Relaxed point defects in Zn3TeSe2 (Cc)

Each is one defect in a periodic cell, named by the atoms that it adds and removes. Nearby atoms may have rearranged, and its site needn't be the most stable one. Unless it was free, the lattice is the bulk crystal's, which may come from another functional.

Tl in place of one Zn atom (Se16Te8TlZn23, atomic moments summing to 0.7 μB), loosely relaxed in r2SCAN+rVV10:
48
Lattice="-5.899 6.1391 6.684 -5.899 -6.1391 6.684 8.2769 6.1391 6.679" pbc="T T T"
Tl -0.866 2.734 3.279
Zn -1.196 -1.045 3.351
Se -2.477 0.768 4.366
Se 1.628 3.181 4.427
Zn -5.734 -1.098 6.746
Zn -5.772 3.2 6.69
Zn -2.404 0.988 6.788
Zn 1.402 3.225 6.839
Zn -2.25 5.021 6.829
Zn 4.891 5.006 6.82
Te 0.1 1.081 7.547
Se -3.466 -1.048 7.637
Se -3.479 3.039 7.557
Se 3.715 3.029 7.626
Se 0.083 5.155 7.554
Se 7.206 5.156 7.569
Zn -3.458 2.994 10.006
Zn -0.002 5.103 10.007
Zn 0.163 9.111 10.031
Zn -3.444 -0.936 10.08
Zn 0.185 1.19 10.143
Zn 3.786 2.95 10.072
Zn 3.6 7.286 10.119
Zn -6.916 1.107 10.159
Zn -3.319 7.287 10.201
Se 2.51 1.011 10.838
Se -1.15 3.117 10.82
Te 2.463 5.067 10.831
Te -8.178 -1.026 10.92
Te -0.978 -0.998 10.911
Se -4.609 1.038 10.918
Se -8.112 3.074 10.95
Te -4.632 5.139 10.914
Se -1.002 7.143 10.907
Se 2.457 9.273 10.903
Zn 2.379 1.009 13.287
Zn -1.109 3.211 13.261
Zn -4.71 1.032 13.38
Zn -8.111 3.182 13.409
Zn -1.148 7.165 13.366
Zn -4.595 5.022 13.511
Se 1.227 3.061 13.898
Te -2.231 1.066 14.216
Se -2.26 5.145 14.213
Te 1.319 7.188 14.239
Te -9.366 1.073 14.284
Se -5.806 3.037 14.257
Zn -2.336 5.113 16.668

Ge in place of one Te atom (GeSe16Te7Zn24, charge -2), relaxed in r2SCAN+rVV10:
48
Lattice="-5.899 6.1391 6.684 -5.899 -6.1391 6.684 8.2769 6.1391 6.679" pbc="T T T"
Zn -1.174 -1.032 3.304
Zn -1.03 2.984 3.32
Se -2.25 1.017 4.209
Se 1.268 3.108 4.233
Zn -2.409 1.005 6.696
Zn -5.731 3.214 6.712
Zn 1.32 3.187 6.678
Zn -5.641 -5.125 6.766
Zn -5.738 -1.175 6.829
Zn 4.874 4.977 6.801
Zn -2.334 5.237 6.928
Se -3.416 -1.054 7.54
Te 0.094 1.037 7.536
Se 3.636 3.005 7.548
Se -3.424 3.05 7.545
Se 7.179 5.145 7.524
Se 0.103 5.114 7.551
Zn -3.399 7.318 9.894
Zn -3.568 -1.034 9.995
Zn 3.72 2.93 10.023
Zn -3.431 2.987 10.006
Zn -0.001 5.157 10.007
Zn 0.156 9.075 10.014
Zn 0.148 1.151 10.138
Zn -6.964 1.137 10.169
Zn 3.704 7.287 10.153
Te -8.155 -1.058 10.932
Te -1.081 -1.051 10.88
Se -4.617 1.017 10.905
Se 2.455 1.02 10.888
Se -8.166 3.128 10.894
Se -1.098 3.126 10.885
Te -4.612 5.127 10.897
Te 2.479 5.084 10.89
Se -1.086 7.163 10.907
Se 2.467 9.262 10.902
Zn -4.734 1.015 13.392
Zn -8.229 2.926 13.439
Zn -1.003 3.194 13.36
Zn -1.137 7.147 13.351
Zn -4.577 4.972 13.481
Te -2.239 1.048 14.226
Se -5.806 3.029 14.249
Se 1.278 2.999 14.213
Se -2.245 5.13 14.236
Te 1.333 7.185 14.233
Ge -9.347 1.048 14.252
Zn -2.328 5.152 16.712

Ge in place of one Te atom (GeSe16Te7Zn24, charge +2, atomic moments summing to 1.1 μB), relaxed in r2SCAN+rVV10:
48
Lattice="-5.899 6.1391 6.684 -5.899 -6.1391 6.684 8.2769 6.1391 6.679" pbc="T T T"
Zn -1.258 -1.022 3.295
Zn -1.095 2.966 3.395
Se -2.272 0.997 4.225
Se 1.224 3.209 4.236
Zn -2.001 -2.576 6.56
Zn -2.364 0.946 6.669
Zn -5.791 3.109 6.659
Zn 1.306 3.204 6.718
Zn -5.82 -1.181 6.802
Zn 4.774 4.972 6.788
Zn -2.224 4.833 6.853
Te 0.117 1.032 7.525
Se 7.113 5.027 7.532
Se -3.499 -1.051 7.585
Se -3.494 2.909 7.566
Se 3.599 3.001 7.578
Se 0.062 5.159 7.567
Ge -3.83 6.501 8.068
Zn -3.511 -0.966 10.043
Zn -3.342 2.904 10.022
Zn 3.658 2.971 10.044
Zn 0.008 5.107 10.023
Zn 0.203 9.148 10.002
Zn -6.931 1.129 10.171
Zn 0.188 1.134 10.162
Zn 3.684 7.272 10.161
Zn -3.256 7.552 10.312
Te -4.565 5.198 10.613
Te -1.059 -1.042 10.881
Se -4.62 1.037 10.899
Se -8.186 3.087 10.919
Se -1.063 3.1 10.89
Te 2.458 5.096 10.904
Se -0.995 7.188 10.888
Se 2.477 9.254 10.883
Te -8.207 -1.005 10.967
Se 2.507 1.007 10.962
Zn -4.698 0.989 13.337
Zn 2.263 0.927 13.406
Zn -0.999 3.122 13.351
Zn -1.182 7.162 13.38
Zn -4.503 5.047 13.484
Te -2.259 1.035 14.245
Se -5.764 3.039 14.176
Se -2.213 5.093 14.204
Se 1.299 2.976 14.294
Te 1.27 7.144 14.257
Zn -2.367 5.126 16.684

Ge in place of one Te atom (GeSe16Te7Zn24, charge +1, atomic moments summing to 0.6 μB), relaxed in r2SCAN+rVV10:
48
Lattice="-5.899 6.1391 6.684 -5.899 -6.1391 6.684 8.2769 6.1391 6.679" pbc="T T T"
Zn -1.206 -1.024 3.353
Zn -1.06 2.979 3.375
Se -2.254 1.02 4.214
Se 1.285 3.134 4.154
Zn -5.859 -5.13 6.707
Zn -2.33 0.98 6.666
Zn -5.767 3.172 6.685
Zn 1.339 3.193 6.668
Zn -2.374 -3.037 6.842
Zn -5.775 -1.13 6.823
Zn 4.876 5.005 6.793
Zn -2.346 4.969 6.966
Te 0.152 1.043 7.535
Se 3.643 3.032 7.541
Se 0.066 5.125 7.515
Se -3.458 -0.985 7.564
Se -3.471 2.931 7.56
Se 7.209 5.128 7.563
Zn -3.534 -0.954 10.007
Zn -3.365 2.925 10.016
Zn 3.731 2.981 10.018
Zn 0.036 5.097 9.974
Zn 0.2 9.147 9.964
Zn 0.178 1.149 10.159
Zn -6.971 1.167 10.159
Zn -3.341 7.323 10.246
Zn 3.694 7.286 10.154
Te -4.579 5.123 10.791
Se -1.028 7.17 10.813
Te -1.058 -1.034 10.875
Se -4.639 1.037 10.896
Se 2.52 1.03 10.913
Se -1.065 3.114 10.89
Te 2.478 5.097 10.899
Se 2.474 9.263 10.895
Te -8.184 -0.997 10.979
Se -8.18 3.109 10.981
Zn -1.198 7.157 13.326
Zn -4.734 1.018 13.36
Zn -1.002 3.157 13.359
Zn -4.564 4.992 13.464
Ge -9.295 0.948 14.084
Te -2.249 1.043 14.232
Se -5.844 3.028 14.19
Se -2.238 5.111 14.209
Te 1.259 7.188 14.227
Se 1.309 3.017 14.268
Zn -2.34 5.127 16.687

Ge in place of one Te atom (GeSe32Te15Zn48, atomic moments summing to 1.2 μB), loosely relaxed in r2SCAN+rVV10:
96
Lattice="4.7101 0 -13.3655 -14.1759 0 0.005 -7.0879 12.2782 0.0025" pbc="T T T"
Zn -2.413 1.012 -13.357
Zn 1.347 3.152 -13.352
Zn -2.238 9.302 -13.355
Zn -9.342 9.354 -13.358
Zn -5.904 3.083 -13.197
Zn -9.324 4.998 -13.22
Zn -2.237 4.983 -13.229
Zn -5.794 11.135 -13.229
Zn -13.067 11.162 -13.18
Ge -6.958 1.006 -12.527
Te 0.067 1.045 -12.489
Se -10.493 2.977 -12.475
Se -3.493 3.029 -12.494
Se 0.099 5.094 -12.488
Se -7.012 5.151 -12.474
Te -10.552 7.196 -12.486
Te -3.47 7.176 -12.487
Se -14.125 9.092 -12.478
Se -7.033 9.17 -12.478
Se -3.461 11.242 -12.478
Se -10.645 11.271 -12.518
Zn -10.655 11.261 -10.072
Zn -6.94 1.218 -9.983
Zn -10.496 2.964 -10.01
Zn -3.392 2.974 -10.049
Zn -0.014 5.129 -10.029
Zn -7.104 5.158 -10.024
Zn -14.047 9.085 -10.016
Zn -6.956 9.113 -10.012
Zn -3.556 11.271 -10.019
Zn 0.123 1.147 -9.887
Zn -10.51 7.288 -9.883
Zn -3.424 7.284 -9.888
Se -4.637 1.027 -9.189
Se -8.189 3.137 -9.153
Te -8.203 11.238 -9.15
Te -15.241 11.276 -9.217
Se 2.449 1.02 -9.144
Se -1.104 3.123 -9.137
Te -11.729 5.093 -9.14
Te -4.639 5.091 -9.143
Se -8.187 7.174 -9.128
Se -1.1 7.154 -9.141
Se -11.744 9.262 -9.141
Se -4.648 9.266 -9.14
Zn -11.827 1.013 -6.679
Zn -4.742 1.02 -6.719
Zn -8.131 3.173 -6.67
Zn -1.046 3.174 -6.669
Zn -8.283 7.148 -6.67
Zn -15.37 7.152 -6.677
Zn -11.678 9.316 -6.675
Zn -4.588 9.316 -6.674
Zn -15.218 11.148 -6.595
Zn -11.683 4.995 -6.538
Zn -4.596 4.993 -6.546
Zn -8.149 11.136 -6.547
Te -9.361 1.043 -5.801
Te -2.284 1.047 -5.805
Se -12.916 3.022 -5.787
Se -5.828 3.016 -5.801
Se -9.361 5.114 -5.788
Se -2.271 5.124 -5.803
Te -12.909 7.188 -5.799
Te -5.817 7.185 -5.8
Se -16.451 9.179 -5.815
Se -9.376 9.16 -5.795
Se -12.904 11.27 -5.822
Se -5.822 11.26 -5.809
Zn -13.006 11.281 -3.356
Zn -12.817 2.98 -3.321
Zn -5.761 2.963 -3.328
Zn -9.475 5.111 -3.317
Zn -2.364 5.127 -3.344
Zn -16.391 9.111 -3.335
Zn -9.308 9.106 -3.33
Zn -5.893 11.257 -3.35
Zn -2.218 1.146 -3.2
Zn -9.323 1.158 -3.19
Zn -12.863 7.289 -3.197
Zn -5.776 7.282 -3.2
Se -6.992 1.023 -2.459
Se 0.128 1.017 -2.459
Se -3.451 3.118 -2.45
Te -14.08 5.096 -2.456
Te -6.997 5.09 -2.463
Se -10.538 7.161 -2.462
Se -3.444 7.159 -2.478
Se -14.09 9.272 -2.462
Se -7.004 9.257 -2.456
Te -10.542 11.239 -2.464
Se -10.55 3.113 -2.378
Te -17.625 11.233 -2.438
Zn -14.126 0.941 0.001
Zn -17.718 7.118 -0.016
Zn -10.64 7.16 -0.007

Ge in place of one Te atom (GeSe32Te15Zn48, charge -1, atomic moments summing to 0.6 μB), relaxed in r2SCAN+rVV10:
96
Lattice="4.7101 0 -13.3655 -14.1759 0 0.005 -7.0879 12.2782 0.0025" pbc="T T T"
Zn -9.255 1.01 -13.355
Zn -13.015 7.141 -13.356
Zn -5.92 7.149 -13.359
Zn -2.409 1.009 -13.348
Zn 1.329 3.17 -13.345
Zn -9.318 9.336 -13.346
Zn -2.228 9.347 -13.335
Zn -9.333 4.976 -13.205
Zn -2.248 4.973 -13.214
Zn -5.777 11.14 -13.212
Zn -5.927 3.044 -13.143
Zn -13.001 11.248 -13.054
Ge -7.033 0.994 -12.549
Te 0.062 1.05 -12.486
Se -10.548 2.989 -12.508
Se -3.493 3.016 -12.48
Se 0.083 5.108 -12.484
Se -7.016 5.158 -12.469
Te -10.554 7.19 -12.487
Te -3.46 7.191 -12.489
Se -14.103 9.12 -12.474
Se -7.009 9.161 -12.476
Se -10.569 11.251 -12.501
Se -3.462 11.289 -12.512
Zn -6.806 1.202 -10.117
Zn -10.472 2.957 -10.057
Zn -10.622 11.272 -10.062
Zn -3.528 11.273 -10.068
Zn -3.371 2.966 -10.037
Zn -7.117 5.14 -10.027
Zn 0.003 5.135 -10.026
Zn -14.053 9.112 -10.02
Zn -6.941 9.11 -10.009
Zn 0.142 1.143 -9.89
Zn -10.506 7.292 -9.889
Zn -3.418 7.28 -9.89
Se 2.469 1.018 -9.15
Se -8.157 3.094 -9.19
Te -15.223 11.307 -9.223
Se -4.58 1.023 -9.145
Se -1.078 3.127 -9.134
Te -11.708 5.088 -9.144
Te -4.639 5.087 -9.146
Se -8.181 7.172 -9.126
Se -1.091 7.159 -9.133
Se -11.734 9.273 -9.143
Se -4.625 9.271 -9.143
Te -8.173 11.234 -9.133
Zn -11.814 1.011 -6.685
Zn -4.732 1.013 -6.699
Zn -8.126 3.162 -6.724
Zn -1.033 3.176 -6.669
Zn -15.369 7.149 -6.671
Zn -8.278 7.144 -6.669
Zn -11.673 9.32 -6.676
Zn -4.582 9.325 -6.676
Zn -4.595 4.998 -6.552
Zn -15.222 11.154 -6.612
Zn -11.679 5 -6.544
Zn -8.132 11.143 -6.536
Te -9.358 1.05 -5.792
Te -2.28 1.053 -5.802
Se -12.903 3.022 -5.791
Se -5.826 3.02 -5.806
Se -9.353 5.103 -5.796
Se -2.27 5.119 -5.797
Te -12.906 7.192 -5.792
Te -5.814 7.194 -5.795
Se -16.446 9.18 -5.806
Se -9.366 9.161 -5.794
Se -12.907 11.266 -5.811
Se -5.806 11.263 -5.794
Zn -12.833 2.933 -3.314
Zn -5.768 2.965 -3.332
Zn -9.487 5.082 -3.315
Zn -2.358 5.136 -3.332
Zn -16.42 9.139 -3.317
Zn -9.304 9.103 -3.323
Zn -13.011 11.277 -3.343
Zn -5.892 11.293 -3.323
Zn -9.348 1.147 -3.179
Zn -2.234 1.145 -3.198
Zn -12.866 7.285 -3.188
Zn -5.782 7.288 -3.189
Se -7.001 1.026 -2.459
Se 0.07 1.018 -2.484
Se -3.464 3.129 -2.457
Te -14.074 5.083 -2.454
Te -7.007 5.09 -2.455
Se -10.534 7.153 -2.461
Se -3.45 7.163 -2.464
Se -14.098 9.266 -2.456
Se -7 9.272 -2.451
Te -10.553 11.227 -2.457
Se -10.564 3.102 -2.364
Te -17.635 11.244 -2.374

Si in place of one Se atom (Se15SiTe8Zn24, charge +2), relaxed in r2SCAN+rVV10:
48
Lattice="-5.899 6.1391 6.684 -5.899 -6.1391 6.684 8.2769 6.1391 6.679" pbc="T T T"
Zn -1.579 2.78 3.139
Zn -1.089 -1.001 3.307
Se -2.308 0.887 4.348
Zn -5.846 -5.263 6.64
Zn -5.734 3.165 6.685
Zn -2.137 4.846 6.803
Zn 4.829 4.957 6.845
Zn -5.734 -1.229 6.889
Zn -2.38 0.929 6.858
Zn 1.394 3.168 7.277
Te 0.127 0.977 7.525
Se 7.17 5.07 7.528
Se 3.721 2.928 7.605
Se -3.445 2.972 7.579
Se 0.156 5.165 7.571
Se -3.399 -1.279 7.699
Si -3.474 -2.225 9.966
Zn -3.333 3.229 10.005
Zn -3.213 7.627 9.972
Zn 0.045 1.053 10.117
Zn -6.96 1.386 10.097
Zn 3.642 2.914 10.078
Zn 0.018 5.101 10.07
Zn 0.257 9.104 10.098
Zn 3.667 7.212 10.19
Zn -5.161 -0.817 10.671
Te -4.523 5.413 10.834
Te -1.247 -1.17 10.898
Te -7.971 -1.068 10.873
Se 2.413 0.93 10.865
Se -1.066 3.075 10.889
Se -8.233 3.216 10.882
Se -0.979 7.145 10.879
Se 2.565 9.273 10.913
Te 2.463 5.046 10.965
Se -4.73 1.481 11.064
Zn -8.016 3.043 13.29
Zn -1.01 3.118 13.336
Zn -1.109 7.069 13.317
Zn -4.491 4.968 13.398
Zn -4.698 1.143 13.49
Te -9.254 0.913 14.098
Se 1.314 2.896 14.189
Se -2.19 5.076 14.212
Te 1.362 7.145 14.227
Te -2.225 1.014 14.272
Se -5.788 3.12 14.324
Zn -2.334 5.128 16.638

Si in place of one Se atom (Se15SiTe8Zn24, charge +1, atomic moments summing to 0.6 μB), relaxed in r2SCAN+rVV10:
48
Lattice="-5.899 6.1391 6.684 -5.899 -6.1391 6.684 8.2769 6.1391 6.679" pbc="T T T"
Zn -1.168 -1.015 3.348
Se -2.245 1.043 4.199
Si 2.029 3.425 4.334
Zn -5.892 -5.171 6.709
Zn -2.324 1.112 6.667
Zn -5.74 3.187 6.679
Zn 1.466 3.166 6.747
Zn -5.737 -1.087 6.766
Zn 4.877 4.924 6.869
Zn -2.205 5.054 6.876
Se -3.414 -0.925 7.481
Te 0.134 1.045 7.547
Se -3.443 3.08 7.55
Se 0.144 5.099 7.519
Se 7.196 5.104 7.571
Se 3.71 2.937 7.679
Zn -7.387 -3.107 9.812
Zn -4.044 -0.765 9.814
Zn -3.38 3.102 9.996
Zn 0.071 5.009 9.982
Zn -6.947 1.259 10.142
Zn 3.669 2.865 10.134
Zn 3.683 7.265 10.124
Zn 0.189 8.986 10.063
Zn 0.004 1.021 10.155
Zn -3.3 7.358 10.299
Te -1.325 -1.332 10.936
Te -8.137 -0.951 10.942
Se 2.364 0.92 10.925
Se -4.654 1.249 10.925
Se -1.094 3.06 10.88
Te 2.506 5.063 10.865
Te -4.604 5.189 10.917
Se -0.963 7.006 10.909
Se 2.483 9.244 10.901
Se -8.196 3.151 10.963
Zn -1.039 3.164 13.33
Zn -4.708 1.026 13.387
Zn -8.087 3.198 13.43
Zn -1.139 7.098 13.362
Zn -4.559 4.973 13.509
Te -2.219 1.017 14.21
Se 1.304 3.048 14.153
Se -2.235 5.092 14.249
Te 1.322 7.2 14.241
Te -9.343 1.105 14.327
Se -5.789 3.023 14.287
Zn -2.346 5.114 16.703

Si in place of one Se atom (Se31SiTe16Zn48, charge -2), relaxed in r2SCAN+rVV10:
96
Lattice="4.7101 0 -13.3655 -14.1759 0 0.005 -7.0879 12.2782 0.0025" pbc="T T T"
Zn -9.439 1.036 -13.35
Zn -2.393 1.012 -13.361
Zn -13.003 7.141 -13.358
Zn -9.316 9.303 -13.357
Zn -2.229 9.325 -13.352
Zn -5.81 3.167 -13.348
Zn -9.301 4.953 -13.211
Zn -2.245 4.998 -13.223
Zn -12.879 11.135 -13.238
Zn -5.777 11.151 -13.224
Te -6.99 1.016 -12.473
Te 0.07 1.058 -12.491
Se -10.581 3.013 -12.491
Se -3.48 3.022 -12.479
Se 0.084 5.113 -12.487
Se -6.975 5.155 -12.524
Te -10.54 7.168 -12.486
Te -3.463 7.2 -12.487
Se -14.096 9.146 -12.481
Se -7.006 9.174 -12.487
Se -10.544 11.245 -12.491
Se -3.454 11.271 -12.487
Zn -10.322 2.908 -9.964
Zn -3.438 2.973 -9.989
Zn -7.225 5.013 -10.012
Zn 0 5.129 -10.01
Zn -14.047 9.092 -9.998
Zn -6.951 9.11 -10.007
Zn -10.633 11.262 -10.021
Zn -3.543 11.287 -10.002
Zn 0.117 1.149 -9.882
Zn -10.488 7.26 -9.865
Zn -3.419 7.273 -9.865
Zn -6.986 1.299 -9.811
Se -4.604 0.988 -9.163
Se 2.413 1.01 -9.16
Si -8.184 3.128 -9.155
Te -11.727 5.066 -9.183
Te -4.667 5.111 -9.168
Se -8.168 7.2 -9.151
Te -15.246 11.231 -9.174
Te -8.18 11.238 -9.152
Se -1.116 3.123 -9.141
Se -1.094 7.147 -9.15
Se -11.731 9.251 -9.148
Se -4.643 9.264 -9.142
Zn -8.132 3.223 -6.863
Zn -11.789 1.003 -6.715
Zn -4.751 1.035 -6.716
Zn -1.032 3.175 -6.676
Zn -15.371 7.143 -6.693
Zn -8.305 7.134 -6.708
Zn -11.679 9.323 -6.681
Zn -4.593 9.305 -6.675
Zn -11.655 5.003 -6.593
Zn -4.608 4.954 -6.584
Zn -8.138 11.148 -6.556
Zn -15.249 11.16 -6.586
Te -9.352 1.069 -5.806
Te -2.282 1.054 -5.805
Se -12.896 3.02 -5.815
Se -5.835 3.011 -5.783
Se -9.371 5.137 -5.769
Se -2.278 5.116 -5.813
Te -12.911 7.191 -5.812
Te -5.827 7.172 -5.813
Se -16.454 9.153 -5.81
Se -9.368 9.173 -5.807
Se -12.91 11.268 -5.813
Se -5.817 11.258 -5.806
Zn -12.847 2.968 -3.353
Zn -5.756 2.96 -3.359
Zn -9.478 5.14 -3.353
Zn -2.363 5.125 -3.357
Zn -16.397 9.095 -3.353
Zn -9.308 9.119 -3.352
Zn -13.012 11.279 -3.359
Zn -5.91 11.269 -3.354
Zn -9.331 1.134 -3.238
Zn -2.222 1.152 -3.211
Zn -12.858 7.281 -3.224
Zn -5.779 7.275 -3.219
Se -7.003 1.023 -2.46
Se 0.104 1.02 -2.47
Se -10.547 3.117 -2.462
Se -3.461 3.123 -2.469
Te -14.082 5.095 -2.461
Te -7.004 5.089 -2.457
Se -10.535 7.188 -2.476
Se -3.45 7.15 -2.467
Se -14.09 9.259 -2.467
Se -7.004 9.26 -2.462
Te -17.626 11.209 -2.468
Te -10.547 11.244 -2.463
Zn -3.374 3.179 -0.007
Zn -10.634 7.159 -0.027

Si in place of one Se atom (Se31SiTe16Zn48, atomic moments summing to 1.1 μB), relaxed in r2SCAN+rVV10:
96
Lattice="4.7101 0 -13.3655 -14.1759 0 0.005 -7.0879 12.2782 0.0025" pbc="T T T"
Zn -9.484 1.015 -13.358
Zn -2.389 1.012 -13.361
Zn -5.784 3.177 -13.357
Zn -9.329 9.314 -13.352
Zn -2.243 9.318 -13.353
Zn -9.362 4.996 -13.261
Zn -2.253 4.997 -13.229
Zn -12.886 11.143 -13.213
Zn -5.792 11.138 -13.22
Te 0.069 1.051 -12.486
Se -10.607 3.027 -12.542
Se -3.483 3.022 -12.478
Se -7.032 5.124 -12.507
Se 0.064 5.128 -12.482
Te -10.566 7.187 -12.483
Te -3.479 7.187 -12.487
Se -14.116 9.165 -12.475
Se -7.025 9.158 -12.479
Se -10.56 11.262 -12.478
Se -3.469 11.261 -12.481
Te -7.026 1.065 -12.448
Zn -10.394 2.961 -10.094
Zn -3.411 2.965 -10.012
Zn -7.15 5.127 -10.048
Zn -0.022 5.128 -10.02
Zn -14.048 9.106 -10.009
Zn -6.955 9.092 -10.014
Zn -10.635 11.253 -10.021
Zn -3.578 11.28 -10.022
Zn 0.123 1.145 -9.886
Zn -10.537 7.266 -9.878
Zn -3.437 7.278 -9.886
Zn -6.931 1.141 -9.827
Se 2.441 1.037 -9.173
Te -11.733 5.061 -9.165
Se -4.61 1.005 -9.121
Si -8.25 3.09 -9.131
Se -1.115 3.119 -9.135
Te -4.68 5.081 -9.148
Se -8.205 7.155 -9.135
Se -1.111 7.165 -9.143
Se -11.749 9.257 -9.133
Se -4.655 9.256 -9.133
Te -15.292 11.24 -9.124
Te -8.182 11.222 -9.134
Zn -8.006 3.172 -6.763
Zn -11.812 1.019 -6.718
Zn -4.719 1.011 -6.658
Zn -1.038 3.178 -6.668
Zn -8.288 7.139 -6.669
Zn -15.366 7.153 -6.676
Zn -11.677 9.319 -6.664
Zn -4.589 9.318 -6.666
Zn -11.654 4.985 -6.57
Zn -4.601 4.998 -6.546
Zn -15.242 11.145 -6.522
Zn -8.131 11.134 -6.532
Te -2.256 1.045 -5.787
Te -9.349 1.082 -5.817
Se -12.906 3.02 -5.803
Se -5.781 3.017 -5.752
Se -9.335 5.09 -5.816
Se -2.276 5.127 -5.815
Te -12.896 7.174 -5.818
Te -5.82 7.188 -5.801
Se -16.461 9.16 -5.783
Se -9.37 9.159 -5.792
Se -12.905 11.262 -5.793
Se -5.802 11.27 -5.801
Zn -9.46 5.127 -3.366
Zn -2.384 5.136 -3.359
Zn -12.857 2.966 -3.337
Zn -5.766 2.962 -3.308
Zn -16.4 9.105 -3.318
Zn -9.312 9.107 -3.327
Zn -13.003 11.273 -3.334
Zn -5.917 11.271 -3.344
Zn -2.227 1.145 -3.191
Zn -9.322 1.156 -3.21
Zn -12.868 7.288 -3.219
Zn -5.783 7.284 -3.201
Se -7.004 1.018 -2.455
Se 0.1 1.02 -2.456
Se -10.555 3.126 -2.458
Se -3.463 3.125 -2.468
Te -14.095 5.1 -2.484
Te -7.006 5.094 -2.46
Se -10.545 7.156 -2.476
Se -3.461 7.162 -2.461
Se -14.093 9.261 -2.454
Se -7.008 9.263 -2.454
Te -17.634 11.244 -2.452
Te -10.542 11.234 -2.452
Zn -3.434 3.188 -0.017
Zn -17.735 7.149 0.005
Zn -10.645 7.156 -0.021

Si in place of one Se atom (Se31SiTe16Zn48, charge -1, atomic moments summing to 0.6 μB), relaxed in r2SCAN+rVV10:
96
Lattice="4.7101 0 -13.3655 -14.1759 0 0.005 -7.0879 12.2782 0.0025" pbc="T T T"
Zn -9.441 1.02 -13.357
Zn -2.399 1.013 -13.356
Zn -13.008 7.143 -13.356
Zn -9.323 9.315 -13.351
Zn -2.235 9.321 -13.351
Zn -5.812 3.18 -13.326
Zn -9.311 4.99 -13.22
Zn -2.249 4.998 -13.22
Zn -5.784 11.142 -13.22
Zn -12.895 11.153 -13.212
Te 0.066 1.053 -12.484
Se -10.589 3.02 -12.549
Se -3.486 3.023 -12.474
Se -7.007 5.143 -12.454
Se 0.076 5.121 -12.479
Te -10.55 7.186 -12.478
Te -3.471 7.194 -12.479
Se -14.104 9.151 -12.477
Se -7.014 9.164 -12.482
Se -10.56 11.255 -12.478
Se -3.459 11.268 -12.48
Te -7.012 1.048 -12.407
Zn -10.342 2.917 -10.097
Zn -3.455 2.967 -9.995
Zn 0.003 5.121 -10.007
Zn -14.048 9.06 -10.006
Zn -6.95 9.125 -10.014
Zn -10.653 11.266 -10.01
Zn -3.57 11.276 -10.01
Zn 0.122 1.158 -9.88
Zn -7.284 5.126 -9.927
Zn -10.532 7.267 -9.867
Zn -3.434 7.268 -9.87
Zn -7.065 1.145 -9.731
Se 2.439 1.03 -9.177
Si -8.201 3.118 -9.167
Te -11.706 5.043 -9.173
Te -4.702 5.102 -9.171
Se -4.654 0.993 -9.146
Se -1.131 3.123 -9.141
Se -1.105 7.132 -9.139
Se -8.212 7.248 -9.123
Se -11.75 9.255 -9.136
Se -4.655 9.256 -9.135
Te -15.292 11.153 -9.131
Te -8.189 11.248 -9.145
Zn -7.983 3.214 -6.811
Zn -11.788 1.012 -6.722
Zn -4.725 1.013 -6.697
Zn -1.032 3.174 -6.675
Zn -15.357 7.147 -6.677
Zn -8.299 7.147 -6.674
Zn -11.675 9.322 -6.669
Zn -4.588 9.307 -6.669
Zn -11.646 4.987 -6.583
Zn -4.581 4.989 -6.586
Zn -15.247 11.146 -6.535
Zn -8.128 11.143 -6.549
Te -2.266 1.048 -5.796
Te -9.33 1.098 -5.839
Se -12.896 3.015 -5.81
Se -5.765 3.018 -5.759
Se -9.335 5.102 -5.804
Se -2.265 5.121 -5.808
Te -12.891 7.179 -5.817
Te -5.824 7.178 -5.805
Se -16.456 9.15 -5.782
Se -9.368 9.175 -5.789
Se -12.909 11.265 -5.8
Se -5.8 11.265 -5.813
Zn -9.469 5.131 -3.358
Zn -5.909 11.273 -3.356
Zn -12.849 2.969 -3.34
Zn -5.761 2.963 -3.321
Zn -2.366 5.133 -3.349
Zn -16.402 9.105 -3.32
Zn -9.31 9.108 -3.328
Zn -13.008 11.276 -3.343
Zn -2.225 1.146 -3.198
Zn -9.323 1.158 -3.244
Zn -12.858 7.282 -3.219
Zn -5.779 7.279 -3.208
Se -7.005 1.022 -2.456
Se 0.104 1.019 -2.466
Se -3.459 3.126 -2.467
Te -14.083 5.099 -2.461
Te -7.007 5.092 -2.455
Se -10.538 7.165 -2.461
Se -3.454 7.156 -2.458
Se -14.09 9.259 -2.458
Se -7.001 9.265 -2.459
Te -17.628 11.243 -2.455
Te -10.546 11.236 -2.455
Se -10.551 3.122 -2.443
Zn -3.412 3.181 -0.012
Zn -10.646 7.137 0.001

Ag in place of one Zn atom (AgSe16Te8Zn23, charge -1), loosely relaxed in r2SCAN+rVV10:
48
Lattice="-5.899 6.1391 6.684 -5.899 -6.1391 6.684 8.2769 6.1391 6.679" pbc="T T T"
Ag -1.019 2.914 3.329
Zn -1.22 -1.001 3.357
Se -2.351 0.914 4.279
Se 1.391 3.132 4.309
Zn -2.403 0.973 6.693
Zn -5.758 3.185 6.677
Zn 1.377 3.196 6.718
Zn -5.767 -1.154 6.785
Zn -2.25 5.031 6.797
Zn 4.884 5.002 6.814
Te 0.096 1.058 7.537
Se -3.457 3.026 7.548
Se 0.09 5.131 7.546
Se -3.462 -1.041 7.605
Se 3.679 3.02 7.589
Se 7.203 5.131 7.56
Zn -3.445 2.972 10.005
Zn -0.005 5.109 10
Zn 0.164 9.099 10.025
Zn -3.518 -1.026 10.069
Zn 0.147 1.167 10.13
Zn 3.726 2.956 10.051
Zn -6.964 1.131 10.18
Zn -3.376 7.317 10.2
Zn 3.679 7.275 10.15
Se -1.135 3.116 10.847
Te -8.196 -0.995 10.916
Te -1.03 -1.029 10.896
Se -4.624 1.018 10.898
Se 2.461 1.025 10.866
Se -8.16 3.114 10.931
Te -4.631 5.115 10.891
Te 2.454 5.086 10.86
Se -1.039 7.147 10.9
Se 2.463 9.266 10.887
Zn 2.353 1.036 13.33
Zn -1.025 3.191 13.306
Zn -4.708 1.011 13.363
Zn -8.125 3.171 13.394
Zn -1.149 7.147 13.368
Zn -4.578 5.005 13.488
Se 1.252 3.034 14.093
Te -2.237 1.06 14.226
Se -5.805 3.025 14.243
Se -2.253 5.123 14.222
Te 1.317 7.187 14.243
Te -9.367 1.063 14.28
Zn -2.337 5.149 16.698
